Relaxed point defects in AlCuP2Se6 (R3)

Each is one defect in a periodic cell, named by the atoms that it adds and removes. Nearby atoms may have rearranged, and its site needn't be the most stable one. Unless it was free, the lattice is the bulk crystal's, which may come from another functional.

One interstitial Se atom (Al5Cu5P10Se31, charge -2), loosely relaxed in r2SCAN+rVV10:
51
Lattice="0 -7.2766 -6.709 9.4526 -5.4574 0 -3.1509 -9.0957 6.709" pbc="T T T"
Se 8.519 -10.99 -5.209
Se 2.367 -10.931 -5.198
Se 2.061 -7.296 -5.236
Se 5.389 -8.981 -5.142
P 3.276 -9.012 -4.483
Al 0 -7.416 -3.792
Al 3.126 -12.59 -3.488
Se 0.54 -9.614 -2.833
P 6.285 -14.536 -2.477
P 0.119 -3.826 -2.408
Cu 6.177 -10.866 -2.326
P 0.036 -14.502 -2.195
P 2.986 -8.87 -2.25
Cu 3.188 -16.357 -2.093
Cu 3.329 -5.549 -2.127
Se 7.483 -12.745 -1.97
Se 1.04 -5.806 -1.864
Se 7.031 -16.523 -1.795
Se 4.186 -14.277 -1.755
Se 3.921 -10.92 -1.759
Se 7.438 -8.959 -1.822
Se 4.769 -7.354 -1.826
Se -2.082 -14.311 -1.596
Se 1.238 -12.779 -1.599
Se 0.425 -9.199 -0.538
Cu -0.413 -11.397 -0.355
Se 8.227 -7.087 1.206
Se 5.271 -9.206 1.548
Se 4.989 -5.5 1.538
Se 5.311 -16.389 1.575
Se 2.279 -14.617 1.575
Se -0.871 -12.667 1.607
Se 5.313 -12.596 1.56
Se 2.07 -10.906 1.666
Se 2.088 -7.149 1.734
Se -1.126 -5.456 1.668
P 6.216 -7.282 2.012
P 6.384 -18.236 2.088
Se -1.244 -9.116 2.095
P 3.208 -12.72 2.17
P -0.025 -7.233 2.314
Al 3.276 -16.373 3.09
Al 6.301 -10.882 3.126
Al 0.101 -10.941 3.259
Cu 6.67 -14.559 4.133
P 3.275 -12.797 4.354
Se 4.363 -14.657 4.823
Se 1.135 -12.571 5.012
Se -1.836 -11.178 5.013
Se 4.464 -11.001 4.953
Se 0.92 -9.223 5.061

One interstitial Se atom (Al5Cu5P10Se31, charge -4), loosely relaxed in r2SCAN+rVV10:
51
Lattice="0 -7.2766 -6.709 9.4526 -5.4574 0 -3.1509 -9.0957 6.709" pbc="T T T"
Se 5.135 -8.867 -5.329
Se 2.196 -10.961 -5.071
Se 5.183 -12.663 -4.979
Se 8.704 -10.9 -5.042
Se 2.014 -7.147 -4.948
Se -0.725 -8.959 -4.557
P 3.11 -9.017 -4.567
Al 3.144 -12.662 -3.429
Al 0.044 -7.072 -3.277
Cu 5.801 -11.579 -2.949
Se 6.915 -9.535 -2.558
Cu -0.134 -10.643 -2.534
P 6.285 -14.511 -2.381
P 3.1 -9.04 -2.332
Cu 3.067 -5.324 -2.178
P -0.109 -3.368 -2.055
Se 1.092 -12.651 -1.805
Se 4.281 -7.265 -1.817
Se 7.132 -16.45 -1.647
Se 4.185 -14.263 -1.618
Se 7.421 -12.782 -1.603
Se 3.872 -10.995 -1.585
Se 0.823 -5.423 -1.577
Se 1.062 -8.82 -1.528
Se 7.203 -6.094 -1.371
Se 6.802 -8.355 -0.118
Se 2.015 -10.988 1.614
Se -0.899 -9.121 1.605
Se 2.085 -7.005 1.621
Se -1.27 -5.381 1.611
Se 5.198 -16.323 1.711
Se 2.208 -14.619 1.722
Se 5.314 -12.69 1.701
Se -0.989 -12.515 1.693
P 6.398 -7.366 1.999
Se 4.808 -9.206 2.136
P -0.055 -7.165 2.143
P 3.206 -12.74 2.287
P 6.38 -18.069 2.415
Al 3.16 -16.494 3.169
Al 0.123 -10.849 3.22
Al 6.196 -10.899 3.261
Cu 3.436 -9.06 4.159
P -0.006 -7.225 4.336
P 3.296 -12.886 4.465
Cu 6.294 -14.689 4.907
Se 1.158 -9.048 4.859
Se 1.145 -12.492 4.999
Se -1.517 -10.901 5.026
Se -2.157 -7.098 5.014
Se 4.393 -11.055 5.136

One interstitial Se atom (Al5Cu5P10Se31, charge +1, atomic moments summing to 0.7 μB), loosely relaxed in r2SCAN+rVV10:
51
Lattice="0 -7.2766 -6.709 9.4526 -5.4574 0 -3.1509 -9.0957 6.709" pbc="T T T"
Se 8.334 -14.07 -5.243
Se 2.595 -10.918 -5.215
Se 5.09 -12.798 -5.067
Se 2.005 -7.233 -5.077
Se 8.493 -10.939 -4.989
Se 5.425 -8.931 -4.998
P 3.293 -8.936 -4.52
Al 3.18 -12.77 -3.435
Al 0.06 -7.206 -3.445
Cu 0.014 -10.983 -2.642
P 6.33 -14.593 -2.34
P 3.161 -9.077 -2.321
P 0.002 -3.626 -2.256
Cu 6.325 -10.913 -2.175
Cu 3.17 -5.459 -2.1
Cu 3.145 -16.376 -2.047
Se 1.005 -8.957 -1.778
Se 7.246 -16.515 -1.72
Se 1.25 -12.809 -1.699
Se 7.55 -12.842 -1.717
Se 4.042 -11.02 -1.692
Se 4.214 -14.352 -1.648
Se 7.334 -8.871 -1.625
Se 4.405 -7.37 -1.621
Se 0.886 -5.575 -1.63
Se 7.87 -11.319 1.49
Se 2.095 -7.089 1.613
Se -1.009 -12.651 1.712
Se 1.991 -10.891 1.715
Se -0.985 -9.265 1.683
Se 5.329 -9.23 1.668
Se -0.004 -4.017 1.683
Se 5.243 -16.264 1.751
Se 2.075 -14.602 1.769
Se 5.198 -12.712 1.765
P 6.322 -18.116 2.248
P -0.001 -7.392 2.181
P 6.268 -7.299 2.162
P 3.065 -12.717 2.26
Al 3.207 -16.304 3.262
Al 0.006 -10.946 3.27
Al 6.162 -10.951 3.355
P -0.009 -7.266 4.397
P 3.114 -12.721 4.459
Cu 6.291 -14.57 4.555
Se 4.014 -14.643 5.094
Se 1.016 -12.5 5.121
Se -1.898 -10.998 5.092
Se 4.369 -11.003 5.144
Se 0.863 -9.198 5.058
Se -2.119 -7.081 5.082

One interstitial Se atom (Al5Cu5P10Se31, charge +3, atomic moments summing to 0.8 μB), loosely relaxed in r2SCAN+rVV10:
51
Lattice="0 -7.2766 -6.709 9.4526 -5.4574 0 -3.1509 -9.0957 6.709" pbc="T T T"
Se 8.528 -14.427 -5.065
Se 8.514 -11.048 -5.105
Se 5.232 -12.656 -4.99
Se 2.118 -10.91 -4.94
Se 2.162 -7.225 -4.818
Se 5.385 -9.284 -4.569
P 3.158 -9.133 -4.247
Al 3.135 -12.695 -3.48
Al 0.002 -7.287 -3.374
Cu 6.084 -11.061 -2.973
Al 6.283 -7.362 -3.023
Cu 3.13 -5.7 -2.869
P 6.374 -14.519 -2.363
P 0.02 -3.658 -2.321
Cu 0.009 -10.94 -1.984
P 3.12 -9.132 -2.043
Se 4.252 -14.262 -1.812
Se 7.478 -12.702 -1.72
Se 0.991 -5.526 -1.655
Se 7.157 -16.46 -1.612
Se 1.268 -12.857 -1.594
Se 7.378 -9.121 -1.608
Se 4.028 -11.07 -1.516
Se 0.971 -8.87 -1.509
Se 4.307 -7.341 -1.442
Se 3.111 -16.129 0.305
Se -1.082 -12.584 1.526
Se 2.013 -10.945 1.635
Se 5.359 -9.12 1.643
Se 5.315 -12.731 1.695
Se -0.97 -9.154 1.667
Se -1.106 -5.458 1.661
Se 2.182 -7.264 1.763
Se 5.14 -16.243 1.893
Se 1.958 -14.743 1.935
P 6.306 -18.282 2.183
P 3.167 -12.701 2.211
P 0.04 -7.242 2.228
P 6.402 -7.248 2.157
Al -0.029 -10.974 3.18
Al 6.382 -10.836 3.224
Cu 6.484 -14.381 3.342
Cu 3.084 -9.025 4.346
P 3.101 -12.767 4.409
P -0.035 -7.264 4.434
Se -2.087 -10.816 4.782
Se 0.91 -12.711 4.852
Se -2.184 -7.149 4.944
Se 4.339 -10.985 4.975
Se 4.122 -14.583 5.094
Se 0.809 -9.232 5.055

One interstitial Se atom (Al5Cu5P10Se31, charge -1, atomic moments summing to 0.6 μB), loosely relaxed in r2SCAN+rVV10:
51
Lattice="0 -7.2766 -6.709 9.4526 -5.4574 0 -3.1509 -9.0957 6.709" pbc="T T T"
Se 2.336 -10.953 -5.191
Se 8.52 -10.981 -5.212
Se 5.405 -8.999 -5.161
Se 2.07 -7.289 -5.225
P 3.286 -9.039 -4.575
Al -0.005 -7.356 -3.761
Al 3.148 -12.647 -3.521
Se 0.72 -9.468 -2.651
P 6.281 -14.547 -2.491
Cu 6.236 -10.867 -2.394
P 3.121 -8.979 -2.358
P 0.098 -3.773 -2.404
P 0.04 -14.499 -2.198
Cu 3.272 -5.517 -2.165
Cu 3.185 -16.363 -2.096
Se 7.487 -12.758 -1.972
Se 7.094 -16.521 -1.876
Se 4.188 -14.286 -1.754
Se 4 -10.973 -1.774
Se 7.421 -8.944 -1.814
Se 4.676 -7.334 -1.826
Se 0.986 -5.752 -1.838
Se -2.086 -14.302 -1.609
Se 1.242 -12.778 -1.605
Cu -0.439 -11.456 -0.356
Se 0.244 -9.194 -0.39
Se 8.299 -7.15 1.319
Se 5.267 -9.194 1.516
Se 5.034 -5.495 1.511
Se 5.304 -16.382 1.562
Se 2.264 -14.62 1.586
Se -0.875 -12.682 1.625
Se 5.311 -12.628 1.567
Se 2.066 -10.907 1.637
Se -1.119 -5.464 1.642
Se 2.096 -7.174 1.725
P 6.229 -7.286 2.005
P 6.381 -18.223 2.089
Se -1.248 -9.111 2.124
P 3.202 -12.721 2.168
P -0.018 -7.225 2.314
Al 3.271 -16.367 3.082
Al 6.29 -10.881 3.083
Al 0.106 -10.931 3.257
Cu 6.6 -14.552 4.189
P 3.256 -12.784 4.355
Se 4.284 -14.676 4.872
Se 4.469 -10.999 4.938
Se 1.123 -12.559 5.01
Se -1.849 -11.142 5.023
Se 0.919 -9.22 5.064

One interstitial Se atom (Al5Cu5P10Se31, charge -3, atomic moments summing to 0.7 μB), loosely relaxed in r2SCAN+rVV10:
51
Lattice="0 -7.2766 -6.709 9.4526 -5.4574 0 -3.1509 -9.0957 6.709" pbc="T T T"
Se 5.148 -8.891 -5.256
Se 2.178 -10.933 -5.033
Se 8.608 -10.893 -4.981
Se 5.155 -12.648 -4.944
Se 2.048 -7.137 -4.903
Se -0.728 -9.022 -4.576
P 3.11 -9.01 -4.492
Al 3.112 -12.676 -3.416
Al 0.036 -7.079 -3.299
Cu 5.766 -11.549 -2.884
Cu -0.132 -10.644 -2.602
P 6.264 -14.533 -2.39
Se 6.861 -9.464 -2.418
P 3.097 -9.047 -2.263
P -0.03 -3.355 -2.078
Cu 3.101 -5.385 -2.026
Se 1.086 -12.66 -1.81
Se 7.127 -16.46 -1.673
Se 4.345 -7.302 -1.7
Se 4.176 -14.29 -1.616
Se 7.423 -12.8 -1.639
Se 0.827 -5.427 -1.571
Se 3.836 -11.014 -1.535
Se 1.032 -8.816 -1.528
Se 7.207 -5.836 -1.512
Se 7.206 -8.374 -0.225
Se -0.989 -12.532 1.642
Se 2.016 -11.002 1.615
Se -0.902 -9.14 1.595
Se 2.078 -7.007 1.613
Se -1.273 -5.417 1.596
Se 5.182 -16.338 1.71
Se 2.166 -14.617 1.715
Se 5.319 -12.72 1.712
P 6.309 -7.384 2.027
Se 4.791 -9.219 2.071
P -0.056 -7.189 2.143
P 3.204 -12.765 2.256
P 6.391 -18.077 2.392
Al 3.13 -16.452 3.159
Al 0.105 -10.862 3.184
Al 6.209 -10.904 3.243
Cu 3.43 -9.065 4.094
P 0.003 -7.238 4.334
P 3.24 -12.835 4.45
Cu 6.32 -14.636 4.748
Se 1.153 -9.075 4.852
Se 1.106 -12.487 5.013
Se -1.542 -10.879 5.005
Se -2.128 -7.078 5.026
Se 4.401 -11.067 5.131

Cu in place of one Al atom (Al4Cu6P10Se30, charge -2), loosely relaxed in r2SCAN+rVV10:
50
Lattice="0 -7.2766 -6.709 9.4526 -5.4574 0 -3.1509 -9.0957 6.709" pbc="T T T"
Se 5.114 -12.809 -5.066
Se 8.298 -10.832 -5.07
Se 2.167 -7.237 -5.092
Se 2.168 -10.954 -5.045
Se 5.326 -9.085 -4.983
P 3.17 -9.057 -4.507
Cu -0.071 -7.344 -4.407
Al 3.159 -12.679 -3.487
P 6.316 -14.488 -2.281
P 3.116 -9.121 -2.285
P 0.046 -3.66 -2.239
Cu 6.37 -10.947 -2.15
Cu 3.114 -5.491 -2.069
Cu 0.017 -10.894 -2.004
Se 7.17 -16.464 -1.657
Se 4.173 -14.36 -1.694
Se 7.615 -12.851 -1.707
Se 1.248 -12.825 -1.678
Se 4.084 -11.055 -1.7
Se 7.341 -8.873 -1.667
Se 4.405 -7.394 -1.663
Se 1.077 -8.874 -1.6
Se 0.861 -5.508 -1.5
Se 1.977 -11.011 1.64
Se -0.988 -9.18 1.642
Se 8.324 -7.471 1.568
Se 2.081 -7.12 1.644
Se 2.132 -14.646 1.726
Se 5.287 -12.691 1.727
Se -1.048 -12.647 1.705
Se -1.191 -5.462 1.706
Se 5.198 -16.301 1.786
Se 5.085 -9.195 1.84
P 6.265 -18.182 2.244
P 3.155 -12.779 2.234
P -0.042 -7.273 2.188
P 6.268 -7.327 2.204
Al 3.155 -16.426 3.227
Al -0.018 -10.914 3.226
Al 6.282 -10.921 3.264
Cu 3.366 -9.059 3.876
P 3.151 -12.738 4.442
P 0.025 -7.301 4.392
Cu 6.289 -14.534 4.607
Se 1.062 -9.188 4.895
Se 1.017 -12.526 5.041
Se -1.871 -10.951 5.048
Se 4.356 -10.975 5.032
Se 4.02 -14.667 5.106
Se -2.095 -7.056 5.082

Cu in place of one Al atom (Al4Cu6P10Se30, charge -1, atomic moments summing to 0.8 μB), loosely relaxed in r2SCAN+rVV10:
50
Lattice="0 -7.2766 -6.709 9.4526 -5.4574 0 -3.1509 -9.0957 6.709" pbc="T T T"
Se 5.107 -12.791 -5.117
Se 2.188 -10.969 -5.042
Se 8.503 -11.002 -4.994
Se 5.298 -9.036 -5.016
Se 1.987 -7.28 -5.035
P 3.152 -9.061 -4.513
Cu -0.033 -7.505 -3.655
Al 3.169 -12.717 -3.505
P 6.307 -14.51 -2.354
Cu 6.333 -10.898 -2.32
P 3.131 -9.111 -2.307
P 0.046 -3.635 -2.209
Cu -0.001 -10.911 -2.096
Cu 3.113 -5.469 -2.023
Se 7.625 -12.794 -1.843
Se 7.161 -16.452 -1.671
Se 4.194 -14.372 -1.705
Se 1.255 -12.816 -1.69
Se 4.067 -11.05 -1.705
Se 1.015 -8.856 -1.71
Se 7.335 -8.875 -1.652
Se 4.394 -7.381 -1.666
Se -2.101 -14.314 -1.617
Se 0.876 -5.454 -1.397
Se 8.308 -7.386 1.52
Se -0.98 -9.172 1.648
Se 2.079 -7.149 1.638
Se 5.185 -16.41 1.733
Se 2.17 -14.654 1.705
Se 5.297 -12.733 1.713
Se -1.009 -12.648 1.715
Se 2.005 -10.973 1.65
Se -1.181 -5.421 1.711
Se 5.084 -9.201 1.823
P 6.255 -7.318 2.144
P 3.161 -12.771 2.224
P -0.054 -7.251 2.186
P 6.316 -18.232 2.276
Al 3.175 -16.407 3.238
Al -0.004 -10.907 3.234
Al 6.273 -10.948 3.249
Cu 3.301 -9.039 3.746
P 3.151 -12.728 4.432
P 0.014 -7.285 4.39
Cu 6.284 -14.51 4.592
Se 1.069 -9.161 4.908
Se 4.336 -10.952 5.015
Se -1.874 -10.924 5.042
Se 4.016 -14.664 5.087
Se 1.025 -12.514 5.055

Cu in place of one P atom (Al5Cu6P9Se30, charge +2, atomic moments summing to 1.6 μB), loosely relaxed in r2SCAN+rVV10:
50
Lattice="0 -7.2766 -6.709 9.4526 -5.4574 0 -3.1509 -9.0957 6.709" pbc="T T T"
Se 8.337 -14.378 -5.017
Se 8.424 -10.945 -4.96
Se 5.228 -9.055 -4.973
Se 1.938 -7.322 -4.98
Se 5.093 -12.707 -4.871
Se 2.044 -11.042 -4.841
P 6.233 -14.503 -4.37
P 3.113 -9.086 -4.409
Al -0.026 -7.226 -3.377
Cu 0.008 -10.855 -3.31
Al 3.144 -12.818 -3.186
P 6.324 -14.554 -2.157
P 3.132 -9.122 -2.21
P 0.024 -3.631 -2.17
Cu 6.315 -10.896 -2.086
Cu 3.157 -5.448 -2.073
Se 7.432 -16.441 -1.687
Se 0.955 -9.054 -1.717
Se 1.098 -12.837 -1.607
Se 7.568 -12.791 -1.565
Se 7.325 -8.85 -1.582
Se 4.371 -7.368 -1.563
Se 4.247 -14.485 -1.489
Se 4.051 -11.039 -1.533
Se 0.888 -5.588 -1.534
Se 2.163 -14.631 1.695
Se 5.332 -12.633 1.704
Se 1.989 -10.93 1.668
Se 5.187 -16.361 1.81
Se -0.986 -12.782 1.787
Se -1.163 -9.253 1.771
Se 5.199 -9.143 1.829
Se -1.125 -5.192 1.859
Se 2.344 -7.319 1.959
Cu 0.025 -7.219 1.982
P 3.166 -12.746 2.202
P 6.355 -18.224 2.324
Al 3.112 -16.378 3.314
Cu 6.343 -14.569 3.322
Al -0.075 -10.91 3.256
Al 6.374 -10.884 3.333
Cu 3.1 -9.183 3.336
P 0.068 -7.285 4.188
P 3.183 -12.71 4.409
Se 4.268 -10.816 4.904
Se 1.051 -9.177 4.883
Se -2.087 -7.312 4.869
Se 4.251 -14.568 4.972
Se 1.07 -12.516 5.089
Se -1.958 -10.945 5.093

Cu in place of one P atom (Al5Cu6P9Se30, charge -2, atomic moments summing to 1.5 μB), loosely relaxed in r2SCAN+rVV10:
50
Lattice="0 -7.2766 -6.709 9.4526 -5.4574 0 -3.1509 -9.0957 6.709" pbc="T T T"
Se 5.247 -9.002 -4.988
Se 1.963 -7.33 -4.95
Se 8.415 -14.473 -4.906
Se 2.11 -11.019 -4.915
Se 8.467 -11.048 -4.905
Se 5.251 -12.655 -4.812
P 3.132 -9.117 -4.424
P 6.278 -14.517 -4.331
Al 3.109 -12.873 -3.387
Al 0.017 -7.302 -3.334
Cu -0.021 -11.082 -3.245
P 3.163 -9.107 -2.213
P 0.014 -3.626 -2.193
P 6.316 -14.574 -2.122
Cu 3.147 -5.444 -2.079
Cu 6.321 -10.933 -2.014
Se 1.173 -12.795 -1.7
Se 7.342 -16.447 -1.607
Se 4.2 -14.412 -1.553
Se 4.043 -11.035 -1.562
Se 1.04 -9.004 -1.65
Se 7.321 -8.86 -1.609
Se 4.436 -7.332 -1.63
Se 7.583 -12.822 -1.522
Se 0.885 -5.589 -1.527
Se 5.092 -16.534 1.673
Se 2.164 -14.648 1.664
Se 5.328 -12.665 1.745
Se 1.928 -10.936 1.671
Se -0.993 -12.808 1.843
Se -1.238 -9.274 1.786
Se 2.326 -7.296 1.78
Se -1.179 -5.277 1.786
Se 5.224 -9.115 1.861
Cu 0.012 -7.283 1.961
P 3.143 -12.737 2.173
P 6.327 -18.264 2.302
Al 3.162 -16.351 3.272
Al 6.423 -10.894 3.325
Al -0.123 -10.813 3.259
Cu 3.029 -9.128 3.361
Cu 6.481 -14.259 3.509
P 0.003 -7.245 4.159
P 3.16 -12.709 4.382
Se 4.217 -14.577 4.93
Se 4.258 -10.857 4.897
Se 0.97 -9.142 4.93
Se 1.046 -12.504 5.067
Se -2.024 -10.917 5.07
Se -2.08 -7.1 5.061

Cu in place of one P atom (Al5Cu6P9Se30, charge -4), loosely relaxed in r2SCAN+rVV10:
50
Lattice="0 -7.2766 -6.709 9.4526 -5.4574 0 -3.1509 -9.0957 6.709" pbc="T T T"
Se 2.129 -11.047 -4.953
Se 5.241 -9.022 -5.01
Se 1.947 -7.358 -4.96
Se 8.419 -14.503 -4.858
Se 8.462 -11.073 -4.899
Se 5.295 -12.613 -4.744
P 3.119 -9.159 -4.454
P 6.287 -14.514 -4.303
Al 3.066 -12.909 -3.478
Al -0.009 -7.318 -3.332
Cu 3.014 -5.354 -2.727
P 3.207 -9.099 -2.242
P -0.014 -3.632 -2.175
P 6.33 -14.567 -2.097
Cu 0.068 -10.957 -1.988
Cu 6.338 -10.971 -2.035
Se 4.343 -7.227 -1.77
Se -2.109 -14.334 -1.607
Se 1.286 -12.903 -1.634
Se 4.054 -11.016 -1.566
Se 1.085 -8.888 -1.561
Se 7.277 -8.865 -1.638
Se 0.903 -5.57 -1.551
Se 7.234 -16.521 -1.536
Se 4.21 -14.403 -1.536
Se 7.618 -12.843 -1.473
Se 5.103 -16.57 1.631
Se 2.19 -14.708 1.607
Se 5.352 -12.447 1.593
Se 1.877 -10.99 1.616
Se 8.076 -10.849 1.576
Se 2.298 -7.267 1.699
Se -1.233 -9.363 1.791
Se -0.964 -12.901 1.931
Se 5.193 -9.057 1.909
Cu -0.049 -7.278 1.915
P 3.155 -12.737 2.062
P 6.321 -18.291 2.316
Al 3.167 -16.354 3.233
Al 6.437 -10.903 3.286
Al -0.043 -10.787 3.278
Cu 6.664 -14.311 3.632
Cu 3.068 -8.808 3.586
P -0.032 -7.285 4.095
P 3.182 -12.715 4.268
Se 4.273 -14.586 4.79
Se 4.23 -10.872 4.838
Se 1.077 -12.601 4.976
Se 0.937 -9.176 4.996
Se -2.018 -10.941 5.083

Cu in place of one P atom (Al5Cu6P9Se30, charge +3, atomic moments summing to 0.8 μB), loosely relaxed in r2SCAN+rVV10:
50
Lattice="0 -7.2766 -6.709 9.4526 -5.4574 0 -3.1509 -9.0957 6.709" pbc="T T T"
Se 8.303 -14.352 -5.048
Se 8.42 -10.925 -4.974
Se 5.218 -9.072 -4.973
Se 1.92 -7.336 -5.005
Se 5.06 -12.698 -4.864
Se 2.008 -11.065 -4.809
P 6.214 -14.488 -4.368
P 3.105 -9.084 -4.411
Al -0.044 -7.214 -3.392
Cu 0.007 -10.845 -3.308
Al 3.143 -12.81 -3.138
P 6.325 -14.541 -2.154
P 3.126 -9.124 -2.216
P 0.029 -3.632 -2.174
Cu 6.316 -10.89 -2.144
Cu 3.157 -5.447 -2.084
Se 7.457 -16.436 -1.702
Se 0.927 -9.077 -1.745
Se 1.089 -12.849 -1.572
Se 7.566 -12.777 -1.57
Se 7.329 -8.852 -1.587
Se 4.356 -7.371 -1.556
Se 4.256 -14.493 -1.466
Se 4.06 -11.029 -1.53
Se 0.89 -5.594 -1.541
Se 2.168 -14.64 1.697
Se 5.345 -12.639 1.711
Se 1.997 -10.944 1.654
Se 5.214 -16.336 1.817
Se -0.978 -12.779 1.773
Se -1.136 -9.245 1.759
Se 5.163 -9.151 1.855
Se -1.133 -5.159 1.858
Se 2.355 -7.301 1.986
Cu 0.017 -7.184 1.987
P 3.17 -12.752 2.204
P 6.365 -18.214 2.32
Al -0.062 -10.928 3.246
Al 3.117 -16.382 3.316
Cu 6.354 -14.591 3.326
Cu 3.113 -9.171 3.34
Al 6.371 -10.9 3.356
P 0.082 -7.295 4.198
P 3.188 -12.719 4.416
Se 4.262 -10.81 4.908
Se 1.091 -9.196 4.858
Se -2.082 -7.352 4.86
Se 4.263 -14.569 4.984
Se 1.076 -12.521 5.095
Se -1.947 -10.95 5.096

Cu in place of one P atom (Al5Cu6P9Se30, charge +1, atomic moments summing to 0.8 μB), loosely relaxed in r2SCAN+rVV10:
50
Lattice="0 -7.2766 -6.709 9.4526 -5.4574 0 -3.1509 -9.0957 6.709" pbc="T T T"
Se 5.243 -9.018 -4.972
Se 1.969 -7.304 -4.962
Se 8.417 -14.427 -4.948
Se 5.23 -12.671 -4.871
Se 2.113 -11.029 -4.918
Se 8.446 -10.948 -4.932
P 6.277 -14.507 -4.368
P 3.125 -9.089 -4.42
Al -0.001 -7.243 -3.356
Al 3.163 -12.83 -3.335
Cu 0.014 -10.866 -3.34
P 6.313 -14.579 -2.155
P 3.138 -9.135 -2.217
Cu 3.153 -5.446 -2.05
P 0.014 -3.636 -2.147
Cu 6.308 -10.919 -2.001
Se 1.095 -12.801 -1.703
Se 0.974 -9.065 -1.699
Se 7.374 -16.454 -1.644
Se 4.2 -14.478 -1.573
Se 4.027 -11.066 -1.559
Se 7.313 -8.856 -1.57
Se 4.376 -7.371 -1.573
Se 7.563 -12.82 -1.544
Se 0.88 -5.597 -1.515
Se 2.157 -14.619 1.693
Se 5.304 -12.611 1.692
Se 1.975 -10.905 1.703
Se 5.173 -16.375 1.821
Se -0.982 -12.802 1.829
Se -1.195 -9.277 1.805
Se 5.252 -9.125 1.798
Se 2.339 -7.331 1.877
Se -1.124 -5.222 1.867
Cu 0.009 -7.262 1.968
P 3.149 -12.733 2.211
P 6.361 -18.226 2.349
Al 3.111 -16.371 3.318
Cu 6.296 -14.535 3.315
Al -0.099 -10.898 3.288
Al 6.37 -10.866 3.327
Cu 3.081 -9.168 3.337
P 0.027 -7.272 4.154
P 3.181 -12.699 4.416
Se 4.265 -10.817 4.912
Se 0.988 -9.142 4.908
Se -2.108 -7.279 4.871
Se 4.252 -14.567 4.968
Se 1.07 -12.514 5.107
Se -1.968 -10.961 5.129

Cu in place of one P atom (Al5Cu6P9Se30, charge -1, atomic moments summing to 2.3 μB), loosely relaxed in r2SCAN+rVV10:
50
Lattice="0 -7.2766 -6.709 9.4526 -5.4574 0 -3.1509 -9.0957 6.709" pbc="T T T"
Se 5.247 -9.004 -5.005
Se 1.951 -7.342 -4.973
Se 8.4 -14.505 -4.89
Se 2.125 -11.037 -4.929
Se 8.453 -11.046 -4.91
Se 5.263 -12.66 -4.819
P 3.136 -9.116 -4.446
P 6.261 -14.519 -4.303
Al 3.139 -12.856 -3.355
Cu 0.003 -10.969 -3.283
Al 0.013 -7.288 -3.342
P 3.165 -9.118 -2.238
P 0.008 -3.625 -2.199
P 6.305 -14.564 -2.095
Cu 3.144 -5.445 -2.09
Cu 6.33 -10.93 -2.026
Se 1.155 -12.773 -1.705
Se 1.016 -9.049 -1.694
Se 7.319 -16.44 -1.564
Se 4.051 -11.041 -1.576
Se 7.317 -8.856 -1.607
Se 4.413 -7.34 -1.631
Se 4.205 -14.392 -1.507
Se 7.59 -12.816 -1.523
Se 0.885 -5.584 -1.531
Se 5.09 -16.535 1.667
Se 2.178 -14.648 1.657
Se 1.933 -10.951 1.653
Se -1.002 -12.802 1.826
Se 5.351 -12.682 1.775
Se -1.241 -9.26 1.773
Se 2.346 -7.299 1.811
Se -1.175 -5.24 1.841
Se 5.197 -9.138 1.897
Cu 0.008 -7.266 1.96
P 3.153 -12.742 2.178
P 6.32 -18.265 2.296
Al -0.13 -10.825 3.24
Al 3.161 -16.36 3.268
Cu 3.041 -9.157 3.301
Al 6.408 -10.9 3.389
Cu 6.477 -14.288 3.52
P 0.017 -7.238 4.161
P 3.15 -12.712 4.386
Se 4.219 -14.575 4.936
Se 4.235 -10.842 4.905
Se 1.016 -9.137 4.896
Se 1.037 -12.505 5.059
Se -2.022 -10.914 5.056
Se -2.055 -7.13 5.078

Cu in place of one P atom (Al5Cu6P9Se30, charge -3, atomic moments summing to 0.8 μB), loosely relaxed in r2SCAN+rVV10:
50
Lattice="0 -7.2766 -6.709 9.4526 -5.4574 0 -3.1509 -9.0957 6.709" pbc="T T T"
Se 5.23 -9.011 -4.955
Se 8.41 -14.411 -4.915
Se 8.485 -11.047 -4.88
Se 1.974 -7.323 -4.909
Se 2.061 -11.028 -4.814
Se 5.278 -12.571 -4.73
P 3.116 -9.121 -4.366
P 6.286 -14.465 -4.323
Al 3.127 -12.912 -3.362
Cu -0.071 -11.561 -3.352
Al 0.026 -7.314 -3.302
P 3.186 -9.078 -2.156
P 0.038 -3.635 -2.171
P 6.341 -14.569 -2.122
Cu 6.335 -10.946 -1.96
Cu 3.171 -5.439 -2.044
Se 7.393 -16.456 -1.671
Se 1.188 -12.842 -1.677
Se 7.338 -8.861 -1.607
Se 4.491 -7.306 -1.619
Se 4.246 -14.407 -1.51
Se 7.614 -12.834 -1.487
Se 4.051 -11.012 -1.507
Se 1.098 -8.909 -1.548
Se 0.906 -5.6 -1.526
Se 5.261 -12.544 1.632
Se -1.288 -5.322 1.581
Se 5.093 -16.538 1.663
Se 2.161 -14.674 1.664
Se 1.864 -10.953 1.671
Se -1.284 -9.275 1.84
Se 2.33 -7.246 1.765
Se -0.998 -12.781 1.86
Se 5.211 -9.049 1.868
Cu -0.012 -7.295 1.935
P 3.107 -12.738 2.144
P 6.327 -18.257 2.324
Cu 2.913 -9.197 3.199
Al 3.185 -16.361 3.276
Cu 6.37 -14 3.339
Al 6.453 -10.858 3.275
Al -0.153 -10.797 3.314
P 0.009 -7.309 4.146
P 3.191 -12.703 4.358
Se 4.256 -10.837 4.835
Se 4.295 -14.566 4.86
Se 0.957 -9.183 4.976
Se -2.088 -7.079 5.033
Se 1.088 -12.514 5.081
Se -1.962 -10.994 5.164
